Relaxed structures from a DFT study of these cases:
- Sn on Ga's site with added H near the interface of amorphous SiO2 on amorphous InGaZnO4 (model 2)
- Sn on Ga's site near the interface of amorphous SiO2 on amorphous InGaZnO4 (model 2)

They can include metastable forms and reference structures, such as a clean host or a free molecule. Learned potentials proposed many of the starting structures, and made any amorphous part.

A periodic cell (Ga19In20O150Si35SnZn20, charge +1), relaxed in r2SCAN:
245
Lattice="11 0 0 0 11 0 0 0 26.7144" pbc="T T T"
In 0.024 9.046 0.029
In 8.448 5.823 0.079
O 3.56 9.057 0.146
Zn 9.064 1.191 0.232
O 7.035 1.487 0.17
O 7.283 3.984 0.533
Zn 10.793 3.542 0.57
O 6.733 6.925 0.712
Zn 5.926 0.191 0.939
O 6.822 9.502 0.888
O 9.775 10.563 0.974
Ga 2.583 10.513 1.092
Zn 2.696 7.558 1.211
O 9.762 7.826 1.263
Zn 2.432 2.52 1.699
O 3.981 6.227 1.654
O 4.266 0.079 1.774
O 9.622 2.458 1.818
O 1.475 9.173 1.805
O 1.098 4.061 1.977
O 9.13 5.349 2.09
O 1.667 0.838 2.162
In 8.519 9.251 2.233
Zn 10.739 6.601 2.34
Zn 10.619 0.715 2.411
In 5.754 6.645 2.544
In 7.924 3.465 2.565
O 1.521 6.826 2.944
O 3.576 3.297 2.973
In 2.855 5.211 3.124
O 6.666 2.018 3.368
O 7.505 7.657 3.402
Ga 4.605 10.294 3.439
O 8.972 10.847 3.513
O 6.792 5.085 3.627
Ga 1.694 8.593 3.612
In 0.032 3.555 3.678
O 3.6 8.767 3.674
Ga 8.53 6.008 3.824
O 6.399 10.219 3.772
Zn 4.885 2.395 4.014
O 0.181 1.615 4.247
Zn 1.951 0.826 4.256
Ga 7.425 0.684 4.425
O 9.182 4.09 4.403
O 4.482 6.247 4.363
O 10.099 6.792 4.415
O 3.895 0.637 4.496
O 0.964 10.002 4.624
O 1.565 4.569 5.017
Zn 6.898 8.673 5.047
Zn 10.115 0.111 5.116
Ga 5.756 5.178 5.32
Ga 3.801 7.7 5.405
O 1.888 7.771 5.51
O 4.601 3.625 5.602
O 8.663 1.364 5.693
In 0.37 6.245 5.988
O 5.062 9.016 5.962
O 8.332 9.626 5.986
Ga 2.768 3.511 6.059
O 6.755 6.816 6.063
O 6.168 1.041 6.248
O 2.276 1.721 6.273
In 9.054 3.296 6.427
O 7.062 4.304 6.4
Ga 1.2 9.436 6.427
In 4.348 0.062 6.506
O 4.155 6.584 6.949
O 9.616 5.337 7.049
O 10.917 10.846 6.962
Zn 6.075 2.816 7.234
Ga 7.83 5.893 7.27
O 2.736 9.902 7.27
Zn 7.775 0.589 7.354
Ga 0.804 1.437 7.435
O 10.873 3.023 7.524
Zn 5.649 7.766 7.471
O 0.05 8.278 7.496
Sn 9.21 9.045 7.599
O 2.874 3.963 7.836
O 1.321 6.088 7.943
O 8.008 2.398 8.162
Ga 3.129 5.774 8.201
O 8.301 7.48 8.376
O 4.424 0.642 8.596
Zn 0.083 4.633 8.639
Zn 3.265 2.363 8.843
O 8.291 10.313 8.818
O 5.423 3.113 9.023
O 7.126 5.413 8.976
O 5.415 8.762 9.018
O 1.59 1.262 9.095
Ga 0.68 7.571 9.241
In 3.551 9.737 9.185
O 2.489 7.87 9.679
O 4.144 5.796 9.761
O 10.519 6.231 9.761
Ga 8.516 2.615 9.897
Ga 5.659 4.711 9.881
Ga 8.673 6.012 9.88
O 9.918 1.446 10.134
Zn 9.614 10.584 10.296
In 5.284 1.421 10.417
O 10.952 9.061 10.43
Ga 0.646 1.928 10.516
In 6.833 8.875 10.475
O 9.056 4.249 10.565
O 3.591 2.598 10.796
O 0.95 3.753 10.792
Ga 3.635 7.09 11.13
O 3.279 10.541 11.053
O 7.266 2.002 11.158
O 8.002 7.132 11.186
O 5.86 10.623 11.36
Ga 2.658 3.892 11.611
O 5.956 4.76 11.696
O 8.456 9.752 11.659
In 1.427 9.97 11.723
O 5.309 7.86 11.829
Zn 10.468 4.645 11.908
O 0.801 1.003 12.09
O 2.954 5.654 12.189
In 9.626 8.076 12.328
O 2.715 8.234 12.391
Zn 6.994 3.396 12.612
O 10.775 6.391 12.618
In 7.347 0.332 12.653
In 6.725 6.384 12.781
In 4.278 9.707 12.785
Zn 1.427 7.017 13.22
O 2.556 3.396 13.385
O 0.273 9.065 13.377
O 6.1 1.987 13.571
O 10.339 3.489 13.635
O 8.056 4.732 13.587
O 2.404 10.522 13.815
O 8.909 0.701 13.862
In 0.925 2.072 13.862
O 8.164 7.559 13.857
O 5.627 10.583 14.142
In 3.442 5.056 14.231
O 5.249 6.226 14.364
Si 1.119 9.888 14.532
Si 9.171 4.099 14.615
Si 5.556 1.086 14.808
O 0.126 0.097 15.018
O 2.144 6.494 15.077
Si 9.48 10.988 15.162
O 4.071 1.515 15.266
O 8.963 9.478 15.331
Si 8.139 8.105 15.384
O 8.335 3.019 15.485
O 3.998 8.242 15.571
O 1.587 2.518 15.709
Si 5.269 7.238 15.668
O 9.845 5.064 15.753
O 6.559 8.172 15.759
O 1.423 8.929 15.785
O 6.544 1.206 16.094
Si 3.1 2.444 16.149
O 3.856 3.996 16.141
Si 2.505 7.766 16.051
O 9.124 0.748 16.531
Si 7.962 1.862 16.54
O 8.802 7.243 16.554
O 5.078 6.227 16.917
Si 9.386 5.849 17.103
Si 4.642 4.754 17.416
O 2.563 7.515 17.628
O 3.122 1.995 17.68
O 5.917 3.907 17.841
O 8.244 5.055 17.921
O 7.956 2.417 18.051
O 10.553 6.194 18.165
O 0.724 0.807 18.412
Si 7.386 3.84 18.535
O 3.639 4.849 18.65
Si 1.986 1.8 18.804
Si 2.576 7.937 19.195
O 1.366 3.215 19.269
O 9.85 9.799 19.262
O 2.99 9.476 19.449
Si 10.842 0.07 19.572
Si 10.85 6.574 19.723
O 1.125 7.558 19.771
O 2.871 1.106 19.972
O 3.646 7.061 20.011
O 7.351 3.89 20.139
Si 3.793 5.469 20.152
O 9.926 1.158 20.371
O 9.68 7.449 20.441
O 0.116 5.179 20.522
Si 2.553 10.622 20.523
Si 9.28 9.011 20.609
O 0.956 10.515 20.625
Si 1.245 4.019 20.669
O 5.248 5.26 20.747
O 2.647 4.759 21.03
O 7.69 9.075 20.971
Si 6.487 4.469 21.383
Si 9.394 0.609 21.81
O 0.982 2.89 21.797
O 9.818 9.996 21.844
O 7.771 0.565 21.911
O 3.195 10.508 21.973
Si 7.238 10.037 22.228
O 5.876 3.256 22.254
O 7.347 5.488 22.26
O 5.648 9.897 22.325
O 10.048 1.526 22.966
Si 4.397 10.631 23.02
Si 0.47 2.278 23.191
O 4.877 1.12 23.408
O 9.643 5.008 23.392
O 8.831 7.423 23.356
Si 8.279 5.897 23.513
Si 5.324 2.646 23.621
O 7.845 9.75 23.715
O 1.406 1.232 24.028
O 3.978 3.394 24.191
O 0.487 3.492 24.246
O 0.972 6.022 24.263
Si 8.891 8.69 24.365
O 3.877 9.93 24.372
Si 10.803 4.918 24.485
O 6.484 2.837 24.755
O 3.253 7.353 24.809
O 10.331 9.199 24.815
O 7.588 5.651 24.925
Si 2.08 6.386 25.384
O 5.612 8.359 25.429
Si 4.024 8.674 25.363
Si 1.243 1.275 25.653
Si 3.493 3.545 25.721
O 8.195 8.204 25.783
O 2.761 4.969 25.924
O 10.269 4.945 26.041
O 10.829 1.843 26.209
O 2.425 2.362 26.256
O 1.562 10.813 26.263
Si 6.405 2.942 26.373
Si 6.765 8.274 26.524
O 1.323 7.169 26.583
O 4.796 3.208 26.677

A periodic cell (Ga19In20O150Si35SnZn20, charge +1), relaxed in HSE06:
245
Lattice="11 0 0 0 11 0 0 0 26.7144" pbc="T T T"
In 0.021 8.959 0.007
O 6.997 1.387 0.1
In 8.421 5.757 0.107
O 3.552 9.002 0.09
Zn 9.049 1.089 0.212
O 7.297 3.873 0.457
Zn 10.72 3.47 0.591
O 6.671 6.854 0.646
Zn 5.876 0.098 0.871
O 6.786 9.423 0.857
O 9.772 10.463 0.959
Ga 2.572 10.453 1.088
Zn 2.672 7.5 1.169
O 9.746 7.713 1.184
Zn 2.346 2.484 1.7
O 3.911 6.172 1.699
O 9.559 2.338 1.815
O 1.511 9.086 1.798
O 4.257 10.974 1.79
O 0.999 3.982 2.027
O 9.014 5.268 2.113
O 1.651 0.769 2.16
In 8.507 9.124 2.155
Zn 10.598 0.613 2.424
Zn 10.632 6.499 2.373
In 7.882 3.397 2.505
In 5.697 6.597 2.496
O 3.494 3.245 2.985
O 1.45 6.749 2.964
In 2.799 5.164 3.166
O 6.641 1.928 3.348
O 7.4 7.624 3.277
O 6.643 4.902 3.436
Ga 4.605 10.2 3.454
O 8.996 10.655 3.512
Ga 1.76 8.491 3.615
In 10.96 3.465 3.727
O 3.655 8.653 3.716
O 6.383 10.136 3.832
Ga 8.311 5.97 3.934
Zn 4.817 2.275 3.971
Ga 7.472 0.573 4.294
Zn 1.925 0.738 4.256
O 0.145 1.52 4.257
O 9.962 6.729 4.288
O 9.106 3.996 4.433
O 4.45 6.119 4.438
O 3.873 0.519 4.528
O 1.019 9.896 4.606
O 1.455 4.558 5.066
Ga 5.772 4.935 5.15
Zn 6.955 8.566 5.075
Zn 10.105 10.952 5.173
O 7.125 6.427 5.526
O 1.947 7.633 5.522
Ga 3.841 7.566 5.496
O 8.609 1.215 5.632
O 4.543 3.521 5.553
In 0.221 6.307 5.827
O 5.146 8.843 6.038
Ga 2.74 3.528 6.063
O 8.319 9.513 6.177
O 2.293 1.74 6.292
O 6.133 0.88 6.392
In 8.986 3.123 6.383
O 6.983 4.098 6.409
Ga 1.171 9.342 6.415
In 4.329 10.953 6.539
O 10.877 8.098 6.965
O 0.019 10.812 6.966
O 9.583 5.304 7.078
Ga 7.716 5.695 7.159
O 4.094 6.636 7.17
Zn 7.816 0.267 7.271
Zn 6.102 2.601 7.311
O 2.727 9.802 7.295
Ga 0.834 1.396 7.414
O 10.798 2.918 7.446
Zn 5.577 7.833 7.703
Sn 9.112 8.567 7.727
O 2.756 4.065 7.824
O 7.52 7.399 8.008
O 8.036 2.193 8.155
Ga 2.995 5.828 8.393
Zn 10.948 4.543 8.481
O 4.323 0.682 8.631
Zn 3.239 2.463 8.849
O 1.172 6.006 8.793
O 8.351 10.01 8.914
O 5.369 3.124 9.011
O 7.209 5.156 9.005
O 1.577 1.335 9.123
O 5.264 8.866 9.248
O 9.837 7.338 9.297
In 3.412 9.837 9.272
Ga 8.58 2.694 9.815
Ga 8.566 6.082 9.835
Ga 5.63 4.703 9.899
O 4.167 5.849 9.858
O 2.462 7.982 9.925
Ga 0.63 7.423 9.969
O 9.923 1.504 10.242
O 9.468 4.414 10.18
Zn 9.659 10.607 10.247
In 5.26 1.458 10.397
In 6.847 9.025 10.507
Ga 0.671 1.957 10.571
O 0.052 9.245 10.739
O 3.658 2.716 10.821
O 1.044 3.728 10.967
O 7.322 2.21 11.128
Ga 3.729 7.2 11.208
O 7.993 7.179 11.206
O 3.353 10.681 11.164
O 5.947 10.787 11.415
Ga 2.746 3.975 11.685
O 5.98 4.869 11.704
O 8.458 9.857 11.715
O 0.087 6.663 11.798
Zn 10.599 4.702 11.85
O 5.403 7.964 11.935
In 1.546 10.098 11.925
O 0.827 1.082 12.178
O 2.972 5.759 12.266
In 9.656 8.236 12.29
O 2.868 8.357 12.514
In 7.462 0.529 12.618
Zn 6.929 3.494 12.638
In 6.757 6.479 12.807
In 4.397 9.804 12.828
Zn 1.491 7.152 13.187
O 2.655 3.472 13.457
O 8.105 4.802 13.531
O 6.143 2.041 13.582
O 10.436 3.716 13.611
O 0.336 8.899 13.585
O 8.996 0.845 13.864
In 0.98 2.2 13.866
O 8.357 7.53 13.867
O 2.369 10.555 13.918
O 5.661 10.656 14.216
In 3.457 5.148 14.296
O 5.295 6.216 14.403
Si 9.202 4.208 14.59
Si 1.128 9.877 14.671
Si 5.593 1.161 14.835
O 0.114 0.074 15.077
O 2.122 6.583 15.07
Si 9.482 0.07 15.164
O 4.106 1.605 15.272
O 8.857 9.603 15.255
O 8.42 3.085 15.436
Si 8.218 8.152 15.366
O 4.054 8.22 15.641
O 1.595 2.557 15.724
O 9.821 5.192 15.731
Si 5.324 7.222 15.707
O 6.634 8.123 15.704
O 1.52 9.007 15.96
O 6.577 1.349 16.111
Si 2.549 7.785 16.112
Si 3.111 2.495 16.164
O 3.841 4.054 16.191
O 9.128 0.817 16.537
Si 8.012 1.97 16.532
O 8.931 7.401 16.583
O 5.146 6.226 16.962
Si 9.384 5.946 17.109
Si 4.654 4.774 17.466
O 3.12 2.009 17.679
O 2.614 7.424 17.664
O 5.918 3.904 17.872
O 8.166 5.201 17.862
O 8.056 2.566 18.019
O 10.557 6.153 18.187
O 0.732 0.808 18.401
Si 7.403 3.941 18.526
O 3.656 4.873 18.695
Si 1.992 1.789 18.807
Si 2.588 7.903 19.216
O 9.862 9.783 19.223
O 1.385 3.2 19.295
O 2.995 9.448 19.409
Si 10.849 0.052 19.548
Si 10.862 6.551 19.738
O 1.127 7.541 19.764
O 2.888 1.072 19.947
O 7.388 3.974 20.126
O 3.631 7.056 20.088
Si 3.795 5.466 20.208
O 9.928 1.136 20.341
O 9.687 7.436 20.422
O 0.136 5.164 20.537
Si 2.561 10.59 20.488
Si 9.287 8.998 20.569
O 0.966 10.49 20.588
Si 1.255 3.997 20.697
O 5.253 5.265 20.782
O 7.697 9.054 20.915
O 2.655 4.73 21.067
Si 6.497 4.466 21.391
Si 9.387 0.583 21.774
O 0.978 2.867 21.813
O 9.822 9.978 21.797
O 7.767 0.531 21.859
O 3.204 10.45 21.929
O 5.885 3.216 22.204
Si 7.246 10.003 22.182
O 7.333 5.465 22.298
O 5.659 9.847 22.281
O 10.033 1.49 22.935
Si 4.406 10.578 22.972
Si 0.45 2.235 23.193
O 4.88 1.072 23.331
O 8.834 7.388 23.349
O 9.626 4.967 23.407
Si 8.28 5.872 23.536
Si 5.322 2.594 23.565
O 7.865 9.723 23.659
O 1.379 1.184 24.024
O 3.974 3.325 24.146
O 0.962 5.944 24.241
O 0.443 3.429 24.259
Si 8.883 8.66 24.347
O 3.881 9.889 24.323
Si 10.781 4.862 24.503
O 6.481 2.769 24.693
O 3.236 7.314 24.734
O 10.321 9.156 24.806
O 7.595 5.64 24.944
Si 2.088 6.334 25.329
Si 4.008 8.627 25.308
O 5.591 8.307 25.369
Si 1.232 1.233 25.65
Si 3.496 3.49 25.678
O 8.162 8.204 25.75
O 2.798 4.932 25.869
O 10.255 4.893 26.053
O 10.817 1.78 26.216
O 2.407 2.337 26.234
Si 6.401 2.852 26.31
O 1.568 10.778 26.258
O 1.336 7.121 26.522
Si 6.73 8.209 26.475
O 4.798 3.135 26.62

A periodic cell (Ga19In20O150Si35SnZn20, charge +1), relaxed in HSE06:
245
Lattice="11 0 0 0 11 0 0 0 26.7144" pbc="T T T"
In 0.043 8.977 0.018
O 7.015 1.417 0.101
In 8.464 5.783 0.13
O 3.575 9.021 0.097
Zn 9.062 1.117 0.205
O 7.322 3.906 0.471
Zn 10.743 3.493 0.606
O 6.718 6.878 0.664
Zn 5.901 0.125 0.872
O 6.811 9.446 0.865
O 9.792 10.491 0.952
Ga 2.595 10.476 1.084
Zn 2.697 7.525 1.179
O 9.79 7.742 1.234
Zn 2.354 2.518 1.696
O 3.962 6.218 1.702
O 9.563 2.364 1.794
O 1.529 9.116 1.8
O 4.281 10.987 1.788
O 1.017 4.017 2.043
O 1.673 0.796 2.151
O 9.061 5.308 2.162
In 8.533 9.16 2.161
Zn 10.617 0.671 2.401
In 7.915 3.43 2.521
Zn 10.655 6.537 2.455
In 5.759 6.604 2.509
O 3.527 3.281 2.952
O 1.491 6.781 2.967
In 2.845 5.198 3.158
O 6.661 1.951 3.331
O 7.475 7.636 3.307
O 6.681 4.923 3.459
Ga 4.622 10.224 3.455
O 9.009 10.706 3.501
Ga 1.746 8.523 3.617
O 3.637 8.7 3.747
In 0.008 3.55 3.776
O 6.402 10.15 3.827
Zn 4.842 2.312 3.94
Ga 8.381 5.986 4.014
Zn 1.947 0.784 4.228
O 0.176 1.584 4.233
Ga 7.479 0.602 4.285
O 4.478 6.167 4.421
O 3.893 0.56 4.507
O 9.121 4.016 4.452
O 10.062 6.692 4.455
O 1.004 9.938 4.588
Zn 10.131 0.037 5.137
O 1.521 4.584 5.082
Zn 6.972 8.58 5.072
Ga 5.786 4.972 5.157
O 4.573 3.547 5.522
Ga 3.841 7.621 5.468
O 8.61 1.238 5.633
O 7.142 6.443 5.55
O 1.917 7.704 5.567
In 0.336 6.28 6.04
O 5.16 8.89 6.023
Ga 2.791 3.551 6.068
O 8.396 9.478 6.151
O 2.343 1.765 6.284
O 6.156 0.903 6.382
In 8.981 3.152 6.394
O 6.976 4.114 6.431
Ga 1.191 9.455 6.402
In 4.336 0.017 6.523
O 0.041 10.914 6.905
O 9.534 5.33 7.148
O 4.14 6.637 7.098
Ga 7.682 5.705 7.204
Zn 7.835 0.293 7.267
Zn 6.116 2.61 7.331
O 2.754 9.859 7.266
Ga 0.865 1.465 7.393
O 10.822 2.974 7.405
O 0.024 8.292 7.374
Zn 5.56 7.866 7.674
O 2.853 4.072 7.831
Sn 9.045 8.571 7.763
O 7.461 7.417 8.027
O 8.051 2.201 8.153
O 1.112 6.051 8.248
Ga 3.015 5.872 8.313
O 4.347 0.674 8.633
Zn 10.87 4.532 8.552
Zn 3.269 2.472 8.86
O 8.294 10.041 8.896
O 5.394 3.081 9.047
O 7.174 5.16 9.038
O 1.587 1.389 9.103
Ga 0.632 7.75 9.214
In 3.429 9.828 9.238
O 9.781 7.29 9.319
O 5.242 8.819 9.264
O 2.478 7.854 9.626
Ga 8.561 2.653 9.833
O 4.131 5.808 9.826
Ga 5.6 4.67 9.922
Ga 8.55 6.023 9.894
O 9.921 1.481 10.231
O 9.458 4.369 10.191
Zn 9.68 10.575 10.189
In 5.237 1.415 10.432
O 0.184 9.31 10.369
In 6.822 8.968 10.522
Ga 0.661 1.969 10.555
O 3.647 2.7 10.839
O 1.005 3.765 10.913
O 7.315 2.164 11.143
Ga 3.665 7.152 11.134
O 3.34 10.649 11.127
O 7.907 7.127 11.222
O 5.948 10.727 11.416
Ga 2.703 3.952 11.682
O 5.932 4.812 11.732
O 8.514 9.782 11.671
In 1.48 10.08 11.818
Zn 10.546 4.641 11.943
O 5.316 7.922 11.935
O 0.84 1.081 12.151
O 2.963 5.728 12.246
O 10.844 6.513 12.216
O 2.732 8.315 12.336
In 9.57 8.113 12.352
In 7.468 0.463 12.592
Zn 6.903 3.442 12.666
In 6.67 6.436 12.83
In 4.315 9.742 12.813
Zn 1.421 7.091 13.137
O 0.28 9.014 13.433
O 2.578 3.465 13.454
O 6.135 1.954 13.569
O 10.358 3.573 13.649
O 8.068 4.756 13.556
O 8.949 0.77 13.88
In 0.947 2.141 13.895
O 8.19 7.541 13.902
O 2.38 10.508 13.86
O 5.583 10.582 14.206
In 3.414 5.131 14.29
O 5.248 6.224 14.437
Si 9.154 4.141 14.618
Si 1.098 9.88 14.583
Si 5.563 1.085 14.821
O 0.112 0.092 15.043
O 2.085 6.567 15.039
Si 9.474 0.024 15.179
O 4.096 1.594 15.262
O 8.903 9.534 15.31
Si 8.139 8.135 15.413
O 8.338 3.049 15.478
O 3.986 8.231 15.618
O 1.592 2.526 15.741
O 9.807 5.127 15.742
Si 5.265 7.246 15.732
O 6.562 8.167 15.79
O 1.421 8.967 15.861
O 6.553 1.239 16.101
Si 2.481 7.78 16.074
Si 3.11 2.478 16.168
O 3.822 4.048 16.185
O 9.122 0.785 16.543
Si 7.962 1.9 16.548
O 8.842 7.317 16.588
O 5.079 6.247 16.983
Si 9.372 5.892 17.114
Si 4.634 4.771 17.46
O 2.539 7.454 17.633
O 3.139 2.004 17.687
O 5.913 3.91 17.834
O 8.204 5.111 17.899
O 7.974 2.473 18.047
O 10.551 6.168 18.172
O 0.748 0.811 18.414
Si 7.377 3.883 18.534
O 3.659 4.843 18.71
Si 2.01 1.793 18.816
Si 2.568 7.913 19.192
O 9.877 9.792 19.235
O 1.402 3.204 19.3
O 2.978 9.456 19.398
Si 10.863 0.062 19.563
Si 10.852 6.553 19.729
O 1.125 7.534 19.775
O 2.904 1.076 19.959
O 3.641 7.066 20.027
O 7.338 3.944 20.131
Si 3.794 5.481 20.204
O 9.941 1.146 20.353
O 9.684 7.442 20.42
O 0.118 5.16 20.521
Si 2.571 10.593 20.493
Si 9.296 9.006 20.578
O 0.976 10.506 20.61
Si 1.255 4.011 20.695
O 5.243 5.294 20.811
O 7.709 9.07 20.929
O 2.64 4.771 21.068
Si 6.482 4.473 21.403
Si 9.406 0.594 21.788
O 0.988 2.885 21.817
O 9.835 9.985 21.807
O 7.787 0.547 21.878
O 3.229 10.441 21.927
O 5.866 3.227 22.215
Si 7.268 10.018 22.201
O 7.348 5.452 22.308
O 5.682 9.864 22.303
O 10.056 1.5 22.947
Si 4.42 10.589 22.982
Si 0.469 2.254 23.2
O 4.879 1.086 23.35
O 9.647 4.989 23.417
O 8.831 7.401 23.35
Si 8.29 5.879 23.546
Si 5.322 2.607 23.582
O 7.89 9.74 23.678
O 1.405 1.209 24.029
O 3.979 3.344 24.164
O 0.461 3.449 24.266
O 0.984 5.963 24.252
O 3.898 9.896 24.331
Si 8.907 8.668 24.354
Si 10.802 4.883 24.511
O 6.489 2.795 24.702
O 3.267 7.321 24.747
O 10.352 9.149 24.809
O 7.623 5.656 24.964
Si 2.108 6.354 25.342
Si 4.034 8.637 25.318
O 5.619 8.321 25.384
Si 1.255 1.255 25.655
Si 3.513 3.514 25.697
O 8.197 8.217 25.767
O 2.811 4.952 25.892
O 10.28 4.915 26.065
O 10.843 1.803 26.223
O 2.429 2.357 26.247
Si 6.422 2.887 26.32
O 1.591 10.797 26.256
O 1.359 7.148 26.531
Si 6.762 8.229 26.487
O 4.821 3.17 26.634

A periodic cell (Ga19In20O150Si35SnZn20, net moment 1 μB), relaxed in HSE06:
245
Lattice="11 0 0 0 11 0 0 0 26.7144" pbc="T T T"
In 0.019 8.954 0.015
O 6.992 1.381 0.078
In 8.427 5.763 0.121
O 3.544 8.996 0.086
Zn 9.046 1.078 0.209
O 7.294 3.872 0.451
Zn 10.706 3.46 0.598
O 6.67 6.86 0.64
Zn 5.884 0.112 0.897
O 6.787 9.43 0.856
O 9.77 10.453 0.955
Ga 2.566 10.453 1.087
Zn 2.666 7.492 1.178
O 9.736 7.699 1.174
Zn 2.33 2.481 1.71
O 3.92 6.168 1.686
O 9.535 2.319 1.783
O 1.498 9.086 1.787
O 4.252 10.971 1.782
O 0.986 3.969 2.023
O 9.021 5.255 2.106
O 1.643 0.765 2.15
In 8.506 9.122 2.165
Zn 10.582 0.619 2.432
Zn 10.632 6.491 2.375
In 7.884 3.387 2.51
In 5.699 6.598 2.499
O 3.525 3.254 2.935
O 1.461 6.748 2.931
In 2.812 5.162 3.165
O 6.635 1.91 3.327
O 7.409 7.616 3.272
O 6.644 4.897 3.429
Ga 4.601 10.193 3.449
O 8.986 10.659 3.51
Ga 1.755 8.486 3.614
O 3.653 8.646 3.687
In 10.977 3.484 3.76
O 6.38 10.126 3.818
Ga 8.317 5.959 3.943
Zn 4.812 2.269 3.953
O 0.136 1.522 4.239
Ga 7.45 0.571 4.316
Zn 1.915 0.734 4.265
O 9.975 6.714 4.284
O 9.094 3.992 4.421
O 4.456 6.121 4.431
O 3.869 0.517 4.515
O 1.01 9.899 4.594
O 1.484 4.551 5.04
Ga 5.772 4.93 5.145
Zn 6.955 8.559 5.078
Zn 10.091 10.952 5.175
O 4.542 3.513 5.529
O 7.129 6.423 5.518
O 1.948 7.64 5.496
Ga 3.838 7.564 5.491
O 8.608 1.225 5.63
In 0.222 6.302 5.85
O 5.141 8.844 6.025
Ga 2.747 3.52 6.058
O 8.319 9.52 6.165
O 2.287 1.734 6.274
O 6.138 0.88 6.359
In 8.979 3.134 6.389
O 6.967 4.101 6.416
Ga 1.165 9.346 6.409
In 4.328 10.953 6.531
O 10.879 8.101 6.965
O 0.017 10.819 6.957
O 9.559 5.293 7.084
Ga 7.698 5.701 7.169
O 4.088 6.637 7.163
Zn 7.817 0.274 7.276
Zn 6.098 2.592 7.314
O 2.724 9.803 7.283
Ga 0.834 1.398 7.412
O 10.804 2.923 7.432
Zn 5.56 7.843 7.707
Sn 9.106 8.573 7.726
O 2.77 4.059 7.816
O 7.501 7.413 7.994
O 8.031 2.191 8.155
Ga 2.99 5.824 8.388
Zn 10.932 4.547 8.48
O 4.326 0.684 8.617
O 1.168 6.002 8.789
Zn 3.246 2.466 8.851
O 8.339 10.021 8.91
O 5.376 3.116 9.018
O 7.2 5.169 9.016
O 1.582 1.338 9.119
O 9.83 7.335 9.296
O 5.248 8.871 9.254
In 3.396 9.844 9.267
Ga 8.581 2.688 9.816
Ga 8.57 6.074 9.847
Ga 5.625 4.699 9.906
O 4.159 5.842 9.857
O 2.462 7.983 9.924
Ga 0.628 7.424 9.966
O 9.926 1.497 10.236
O 9.468 4.404 10.184
Zn 9.671 10.595 10.233
In 5.251 1.443 10.403
In 6.85 9.027 10.499
Ga 0.672 1.956 10.57
O 0.06 9.24 10.742
O 3.657 2.717 10.824
O 1.044 3.724 10.984
O 7.329 2.21 11.137
Ga 3.728 7.208 11.199
O 7.996 7.175 11.218
O 3.361 10.696 11.164
O 5.956 10.783 11.433
Ga 2.749 3.983 11.684
O 5.964 4.865 11.719
O 8.472 9.859 11.716
O 0.087 6.66 11.808
Zn 10.598 4.706 11.853
O 5.401 7.96 11.937
In 1.553 10.103 11.927
O 0.822 1.083 12.181
O 2.974 5.768 12.269
In 9.658 8.233 12.295
O 2.869 8.367 12.519
In 7.494 0.539 12.602
Zn 6.921 3.491 12.64
In 6.753 6.481 12.808
In 4.413 9.807 12.819
Zn 1.49 7.159 13.183
O 2.666 3.479 13.463
O 6.166 2.025 13.596
O 10.43 3.712 13.623
O 8.091 4.796 13.555
O 0.336 8.899 13.606
O 8.998 0.849 13.893
In 0.987 2.209 13.861
O 8.35 7.532 13.886
O 2.363 10.569 13.928
O 5.646 10.642 14.247
In 3.466 5.164 14.286
O 5.303 6.226 14.424
Si 9.197 4.203 14.599
Si 1.13 9.882 14.681
Si 5.6 1.151 14.842
O 0.115 0.071 15.109
O 2.127 6.588 15.079
Si 9.486 0.069 15.186
O 4.117 1.619 15.275
O 8.859 9.603 15.285
Si 8.217 8.153 15.381
O 8.422 3.087 15.464
O 1.598 2.561 15.727
O 9.822 5.189 15.741
Si 5.33 7.229 15.726
O 6.638 8.13 15.741
O 4.059 8.225 15.67
O 1.53 9.016 15.975
O 6.575 1.343 16.13
Si 2.551 7.788 16.119
Si 3.116 2.504 16.158
O 3.843 4.064 16.198
Si 8.011 1.964 16.546
O 9.129 0.814 16.562
O 8.933 7.399 16.599
O 5.153 6.233 16.984
Si 9.387 5.944 17.113
Si 4.656 4.778 17.47
O 3.126 2.014 17.676
O 2.605 7.417 17.673
O 5.918 3.906 17.881
O 8.174 5.198 17.877
O 8.05 2.56 18.037
O 10.562 6.151 18.192
O 0.737 0.809 18.399
Si 7.403 3.94 18.532
O 3.66 4.872 18.705
Si 1.998 1.792 18.799
Si 2.585 7.902 19.219
O 9.87 9.779 19.222
O 1.389 3.202 19.29
O 2.992 9.448 19.41
Si 10.853 0.054 19.544
Si 10.863 6.549 19.742
O 1.126 7.542 19.777
O 2.893 1.074 19.942
O 7.385 3.98 20.133
O 3.628 7.058 20.096
Si 3.795 5.468 20.214
O 9.925 1.135 20.331
O 9.687 7.434 20.425
O 0.137 5.161 20.54
Si 2.563 10.594 20.485
Si 9.29 8.997 20.567
O 0.968 10.499 20.59
Si 1.257 3.993 20.695
O 5.251 5.274 20.796
O 7.7 9.056 20.91
O 2.655 4.729 21.07
Si 6.495 4.469 21.398
O 7.766 0.532 21.845
Si 9.386 0.586 21.766
O 0.979 2.856 21.802
O 9.824 9.981 21.791
O 3.21 10.452 21.923
O 5.881 3.212 22.198
Si 7.248 10.004 22.179
O 7.331 5.464 22.308
O 5.662 9.844 22.279
O 10.028 1.495 22.924
Si 4.409 10.576 22.973
Si 0.449 2.232 23.187
O 4.887 1.069 23.328
O 8.825 7.398 23.342
O 9.631 4.979 23.402
Si 8.282 5.879 23.542
Si 5.322 2.593 23.564
O 7.874 9.736 23.653
O 1.375 1.179 24.012
O 3.971 3.321 24.137
O 0.445 3.433 24.242
O 0.966 5.943 24.234
Si 8.883 8.666 24.348
O 3.878 9.884 24.317
Si 10.784 4.864 24.501
O 6.485 2.777 24.683
O 3.241 7.311 24.725
O 10.326 9.151 24.803
O 7.606 5.649 24.951
Si 2.092 6.333 25.325
Si 4.007 8.624 25.309
O 5.592 8.314 25.366
Si 1.23 1.229 25.643
Si 3.493 3.484 25.672
O 8.157 8.217 25.743
O 2.802 4.93 25.857
O 10.257 4.887 26.047
O 10.812 1.776 26.194
O 2.404 2.334 26.216
O 1.572 10.775 26.246
Si 6.403 2.851 26.304
O 1.338 7.119 26.513
Si 6.729 8.217 26.478
O 4.799 3.13 26.604
